Relaxed surfaces of IrAl5Ga2O12 (R3)

Miller indices refer to the conventional cell with roughly a = 4.9 Å, c = 26.4 Å. A slab's termination, or an adsorbate's site, needn't be the most stable one. Unless it was free, the lattice is the bulk crystal's, which may come from another functional.

A (0001) slab (10 Al, 4 Ga, 2 Ir and 24 O atoms), relaxed in r2SCAN with the first 20 atoms held:
40
Lattice="4.8792 0 0 -2.4396 4.2255 0 0 0 31.4149" pbc="T T F"
Al 2.44 1.408 11.446
O 1.535 0.085 12.448
O 4.038 1.287 12.448
O 1.746 2.853 12.448
Ga 0 2.817 13.233
Al 0 0 13.796
O 0.685 1.499 14.638
O -1.484 2.883 14.638
O 0.799 4.069 14.638
Ga 2.44 1.408 15.418
Al 0 2.817 15.997
O 1.699 0.085 16.832
O 3.956 1.429 16.832
O 1.664 2.712 16.832
Al 0 0 17.643
Al 2.44 1.408 18.115
O 3.442 0.119 18.976
O 0.821 1.185 18.976
O 3.055 2.922 18.976
Ir 0 2.817 19.936
Al 0 0 8.035
O -0.813 1.488 8.04
O 1.557 2.777 8.04
O -0.744 4.185 8.04
Al 2.44 1.408 8.841
Al 0 2.817 9.12
O 3.057 0.085 10.147
O 0.985 1.536 10.147
O 3.277 2.605 10.147
Ir 0 0 11.096
Al 0 0 20.269
O -0.723 1.425 21.28
O 1.567 2.887 21.28
O -0.844 4.139 21.28
Ga 2.44 1.408 22.269
Al 0 2.817 22.548
O 3.114 0.002 23.454
O 0.885 1.528 23.454
O 3.32 2.695 23.454
Ga 0 0 23.554

A (0001) slab (5 Al, 2 Ga, 1 Ir and 12 O atoms), relaxed in r2SCAN with the first 11 atoms held:
20
Lattice="4.8792 0 0 -2.4396 4.2255 0 0 0 22.5777" pbc="T T F"
Al 0 0 6.765
O -0.81 1.49 6.784
O 1.555 2.779 6.784
O -0.744 4.182 6.784
Al 2.44 1.408 7.582
Al 0 2.817 7.875
O 3.055 0.105 8.889
O 1.003 1.527 8.889
O 3.261 2.593 8.889
Ir 0 0 9.849
Al 2.44 1.408 10.196
O 1.562 0.07 11.201
O 4.037 1.318 11.201
O 1.719 2.838 11.201
Ga 0 2.817 12.182
Al 0 0 12.476
O 0.674 1.413 13.376
O -1.553 2.935 13.376
O 0.879 4.103 13.376
Ga 2.44 1.408 13.477

A (0001) slab (5 Al, 2 Ga, 1 Ir and 12 O atoms), relaxed in r2SCAN with the first 11 atoms held:
20
Lattice="4.8792 0 0 -2.4396 4.2255 0 0 0 22.5777" pbc="T T F"
Ga 2.44 1.408 6.598
O 0.674 1.418 6.705
O -1.549 2.933 6.705
O 0.875 4.101 6.705
Al 0 0 7.598
Ga 0 2.817 7.91
O 1.535 0.085 8.88
O 4.038 1.287 8.88
O 1.746 2.853 8.88
Al 2.44 1.408 9.882
Ir 0 0 10.228
O 3.061 0.086 11.183
O 0.984 1.532 11.183
O 3.274 2.608 11.183
Al 0 2.817 12.205
Al 2.44 1.408 12.489
Al 0 0 13.301
O -0.813 1.489 13.288
O 1.557 2.777 13.288
O -0.744 4.185 13.288

A (0001) slab with H added as an adsorbate (15 Al, 6 Ga, 1 H, 3 Ir and 36 O atoms, net moment 1 μB), relaxed in r2SCAN with the first 33 atoms held:
61
Lattice="0 8.451 0 -7.3188 4.2255 0 0 0 22.5777" pbc="T T F"
Al 0 0 6.765
O -0.81 1.49 6.784
O -3.325 2.779 6.784
O -5.623 4.182 6.784
Al -2.44 4.225 6.765
O -0.744 4.182 6.784
O -3.25 5.715 6.784
O -5.764 7.004 6.784
O -0.885 7.004 6.784
O -3.184 8.408 6.784
Al -4.879 8.451 6.765
O -5.69 9.941 6.784
Al -2.44 1.408 7.582
Al -4.879 5.634 7.582
Al 0 5.634 7.582
Al -4.879 2.817 7.875
Al 0 2.817 7.875
Al -2.44 7.042 7.875
O -1.618 2.593 8.889
O -4.264 4.33 8.889
O -6.316 5.753 8.889
O -1.437 5.753 8.889
O -4.058 6.819 8.889
O -6.703 8.556 8.889
O -1.824 8.556 8.889
O -3.876 9.978 8.889
O -6.498 11.044 8.889
Ir 0 0 9.849
Ir -2.44 4.225 9.849
Ir -4.879 8.451 9.849
Al -2.44 1.408 10.196
Al -4.879 5.634 10.196
Al 0 5.634 10.196
O -0.815 1.306 11.138
O -3.163 2.867 11.137
O -3.341 8.503 11.137
O -5.764 4.291 11.182
O -0.889 4.292 11.162
O -3.274 5.539 11.182
O -5.6 7.072 11.182
O -0.718 7.074 11.163
O -5.712 9.761 11.163
Ga -0.033 2.801 12.223
Ga -2.437 7.078 12.222
Ga -4.85 11.248 12.223
Al -2.434 4.184 12.508
Al -4.846 8.475 12.507
Al -0.038 8.467 12.507
O -1.581 2.866 13.304
O -1.606 8.388 13.303
O -4.131 9.874 13.301
O -4.003 4.11 13.379
O -6.638 5.637 13.38
O -1.758 5.631 13.357
O -3.997 7.154 13.378
O -6.437 8.338 13.357
O -6.442 11.384 13.357
Ga -4.879 5.634 13.503
Ga 0 5.634 13.528
Ga -2.44 9.859 14.115
H -2.442 9.859 15.647

A (0001) slab with H added as an adsorbate (15 Al, 6 Ga, 1 H, 3 Ir and 36 O atoms, net moment 1 μB), relaxed in r2SCAN with the first 33 atoms held:
61
Lattice="0 8.451 0 -7.3188 4.2255 0 0 0 22.5777" pbc="T T F"
Ga -2.44 1.408 6.598
Ga -4.879 5.634 6.598
Ga 0 5.634 6.598
O -1.549 2.933 6.705
O -4.004 4.101 6.705
O -6.644 5.643 6.705
O -1.765 5.643 6.705
O -3.989 7.158 6.705
O -6.444 8.326 6.705
O -1.565 8.326 6.705
O -4.205 9.869 6.705
O -6.428 11.384 6.705
Al 0 0 7.598
Al -2.44 4.225 7.598
Al -4.879 8.451 7.598
Ga -4.879 2.817 7.91
Ga 0 2.817 7.91
Ga -2.44 7.042 7.91
O -0.841 1.287 8.88
O -3.133 2.853 8.88
O -5.783 4.311 8.88
O -0.904 4.311 8.88
O -3.281 5.513 8.88
O -5.573 7.079 8.88
O -0.694 7.079 8.88
O -3.344 8.536 8.88
O -5.721 9.738 8.88
Al -2.44 1.408 9.882
Al -4.879 5.634 9.882
Al 0 5.634 9.882
Ir 0 0 10.228
Ir -2.44 4.225 10.228
Ir -4.879 8.451 10.228
O -6.336 5.748 11.135
O -1.813 8.541 11.136
O -6.492 11.062 11.136
O -1.611 2.62 11.16
O -4.245 4.311 11.16
O -1.463 5.747 11.16
O -4.05 6.848 11.171
O -6.682 8.534 11.171
O -3.906 9.971 11.171
Al -4.909 2.84 12.243
Al -0.005 2.78 12.242
Al -2.405 7.057 12.242
Al -2.397 1.395 12.513
Al -4.912 5.604 12.513
Al -0.01 5.678 12.513
O -0.78 1.447 13.252
O -3.313 2.776 13.278
O -5.677 4.178 13.252
O -0.748 4.195 13.278
O -3.258 5.706 13.278
O -5.758 7.004 13.282
O -0.863 7.053 13.252
O -3.188 8.413 13.283
O -5.693 9.935 13.283
Al -2.44 4.226 13.42
Al -4.88 8.451 13.369
Al 0 0 13.975
H 0 0 15.556

A (0001) slab (15 Al, 6 Ga, 3 Ir and 36 O atoms), relaxed in r2SCAN with the first 33 atoms held:
60
Lattice="0 8.451 0 -7.3188 4.2255 0 0 0 22.5777" pbc="T T F"
Al 0 0 6.765
O -0.81 1.49 6.784
O -3.325 2.779 6.784
O -5.623 4.182 6.784
Al -2.44 4.225 6.765
O -0.744 4.182 6.784
O -3.25 5.715 6.784
O -5.764 7.004 6.784
O -0.885 7.004 6.784
O -3.184 8.408 6.784
Al -4.879 8.451 6.765
O -5.69 9.941 6.784
Al -2.44 1.408 7.582
Al -4.879 5.634 7.582
Al 0 5.634 7.582
Al -4.879 2.817 7.875
Al 0 2.817 7.875
Al -2.44 7.042 7.875
O -1.618 2.593 8.889
O -4.264 4.33 8.889
O -6.316 5.753 8.889
O -1.437 5.753 8.889
O -4.058 6.819 8.889
O -6.703 8.556 8.889
O -1.824 8.556 8.889
O -3.876 9.978 8.889
O -6.498 11.044 8.889
Ir 0 0 9.849
Ir -2.44 4.225 9.849
Ir -4.879 8.451 9.849
Al -2.44 1.408 10.196
Al -4.879 5.634 10.196
Al 0 5.634 10.196
O -0.842 1.316 11.203
O -3.158 2.839 11.203
O -5.758 4.296 11.202
O -0.878 4.295 11.201
O -3.281 5.542 11.202
O -5.598 7.064 11.202
O -0.721 7.064 11.201
O -3.318 8.522 11.203
O -5.72 9.769 11.201
Ga -4.88 2.817 12.182
Ga 0 2.818 12.182
Ga -2.439 7.042 12.182
Al 0 0.001 12.475
Al -2.441 4.224 12.475
Al -4.877 8.451 12.475
O -1.553 2.936 13.376
O -4.001 4.103 13.375
O -6.645 5.639 13.375
O -1.766 5.638 13.374
O -3.992 7.16 13.375
O -6.439 8.329 13.374
O -1.56 8.328 13.375
O -4.205 9.864 13.375
O -6.433 11.386 13.374
Ga -2.439 1.408 13.48
Ga -4.879 5.634 13.477
Ga 0 5.634 13.475

A (0001) slab (15 Al, 6 Ga, 3 Ir and 36 O atoms), relaxed in HSE06+D4 with the first 33 atoms held:
60
Lattice="0 8.451 0 -7.3188 4.2255 0 0 0 22.5777" pbc="T T F"
Al 0 0 6.765
O -0.81 1.49 6.784
O -3.325 2.779 6.784
O -5.623 4.182 6.784
Al -2.44 4.225 6.765
O -0.744 4.182 6.784
O -3.25 5.715 6.784
O -5.764 7.004 6.784
O -0.885 7.004 6.784
O -3.184 8.408 6.784
Al -4.879 8.451 6.765
O -5.69 9.941 6.784
Al -2.44 1.408 7.582
Al -4.879 5.634 7.582
Al 0 5.634 7.582
Al -4.879 2.817 7.875
Al 0 2.817 7.875
Al -2.44 7.042 7.875
O -1.618 2.593 8.889
O -4.264 4.33 8.889
O -6.316 5.753 8.889
O -1.437 5.753 8.889
O -4.058 6.819 8.889
O -6.703 8.556 8.889
O -1.824 8.556 8.889
O -3.876 9.978 8.889
O -6.498 11.044 8.889
Ir 0 0 9.849
Ir -2.44 4.225 9.849
Ir -4.879 8.451 9.849
Al -2.44 1.408 10.196
Al -4.879 5.634 10.196
Al 0 5.634 10.196
O -0.84 1.316 11.179
O -3.159 2.84 11.179
O -5.759 4.295 11.179
O -0.88 4.295 11.179
O -3.279 5.541 11.179
O -5.599 7.066 11.179
O -0.719 7.066 11.179
O -3.32 8.521 11.179
O -5.719 9.767 11.179
Ga -4.879 2.817 12.147
Ga 0 2.817 12.147
Ga -2.44 7.042 12.147
Al 0 0 12.452
Al -2.44 4.225 12.452
Al -4.879 8.451 12.452
O -1.553 2.932 13.335
O -4.003 4.104 13.335
O -6.642 5.64 13.335
O -1.763 5.64 13.335
O -3.993 7.158 13.335
O -6.442 8.33 13.335
O -1.563 8.33 13.335
O -4.203 9.865 13.335
O -6.432 11.383 13.335
Ga -2.44 1.408 13.421
Ga -4.879 5.634 13.421
Ga 0 5.634 13.421

A (0001) slab with H added as an adsorbate (15 Al, 6 Ga, 1 H, 3 Ir and 36 O atoms, net moment 1 μB), relaxed in HSE06+D4 with the first 33 atoms held:
61
Lattice="0 8.451 0 -7.3188 4.2255 0 0 0 22.5777" pbc="T T F"
Al 0 0 6.765
O -0.81 1.49 6.784
O -3.325 2.779 6.784
O -5.623 4.182 6.784
Al -2.44 4.225 6.765
O -0.744 4.182 6.784
O -3.25 5.715 6.784
O -5.764 7.004 6.784
O -0.885 7.004 6.784
O -3.184 8.408 6.784
Al -4.879 8.451 6.765
O -5.69 9.941 6.784
Al -2.44 1.408 7.582
Al -4.879 5.634 7.582
Al 0 5.634 7.582
Al -4.879 2.817 7.875
Al 0 2.817 7.875
Al -2.44 7.042 7.875
O -1.618 2.593 8.889
O -4.264 4.33 8.889
O -6.316 5.753 8.889
O -1.437 5.753 8.889
O -4.058 6.819 8.889
O -6.703 8.556 8.889
O -1.824 8.556 8.889
O -3.876 9.978 8.889
O -6.498 11.044 8.889
Ir 0 0 9.849
Ir -2.44 4.225 9.849
Ir -4.879 8.451 9.849
Al -2.44 1.408 10.196
Al -4.879 5.634 10.196
Al 0 5.634 10.196
O -0.83 1.309 11.132
O -3.175 2.852 11.129
O -3.389 8.5 11.067
O -5.702 9.726 11.116
O -5.757 4.289 11.169
O -0.874 4.287 11.16
O -3.28 5.552 11.166
O -5.591 7.088 11.161
O -0.729 7.059 11.154
Ga -4.847 2.797 12.175
Ga -0.066 2.784 12.187
Ga -2.436 7.029 12.209
Al -2.44 4.155 12.473
Al -4.883 8.435 12.526
Al -0.055 8.453 12.455
O -4.141 9.846 13.237
O -1.595 2.849 13.289
O -4.006 4.086 13.348
O -6.649 5.622 13.331
O -1.776 5.6 13.341
O -4.01 7.122 13.344
O -6.464 8.322 13.336
O -1.627 8.365 13.252
O -6.45 11.362 13.296
Ga -4.895 5.597 13.442
Ga -0.02 5.624 13.475
Ga -2.453 9.838 14.067
H -2.487 9.815 15.605
